Relaxed crystal structures

Hg2InSb5 (Cm), relaxed in r2SCAN+rVV10:
{"group": "Cm", "cell": {"a": 11.699, "b": 8.292, "c": 6.521, "beta": 133.36}, "sites": [["Hg", "2a", 0, 0, 0], ["Hg", "2a", 0.3657, 0, 0.5727], ["In", "2a", 0.0041, 0, 0.5515], ["Sb", "2a", 0.5311, 0, 0.3767], ["Sb", "4b", 0.1993, 0.321, 1.1578], ["Sb", "4b", 0.2411, 0.2512, 0.7764]]}

Hg2InSb5 (Cm), relaxed in r2SCAN:
{"group": "Cm", "cell": {"a": 11.89, "b": 8.472, "c": 6.696, "beta": 134.22}, "sites": [["Hg", "2a", 0, 0, 0], ["Hg", "2a", 0.3611, 0, 0.5696], ["In", "2a", 0.0086, 0, 0.573], ["Sb", "2a", 0.5386, 0, 0.3984], ["Sb", "4b", 0.1999, 0.3281, 0.165], ["Sb", "4b", 0.2385, 0.2541, 0.7924]]}

Cd2InBi5 (Cm), relaxed in r2SCAN+rVV10:
{"group": "Cm", "cell": {"a": 10.705, "b": 10.675, "c": 6.746, "beta": 140.89}, "sites": [["Cd", "2a", 0, 0, 0], ["Cd", "2a", 0.3981, 0, 0.6851], ["In", "2a", 0.0298, 0, 0.4851], ["Bi", "2a", 0.3751, 0, 0.2027], ["Bi", "4b", 0.2015, 0.295, 0.1098], ["Bi", "4b", 0.2286, 0.2827, 0.5916]]}

Zn2InSb5 (Cm), relaxed in r2SCAN+rVV10:
{"group": "Cm", "cell": {"a": 10.548, "b": 10.291, "c": 6.607, "beta": 143.74}, "sites": [["Zn", "2a", 0, 0, 0], ["Zn", "2a", 0.3734, 0, 0.6387], ["In", "2a", 0.0381, 0, 0.4691], ["Sb", "2a", 0.3574, 0, 0.2018], ["Sb", "4b", 0.1758, 0.3204, 0.1018], ["Sb", "4b", 0.2111, 0.3094, 0.5727]]}
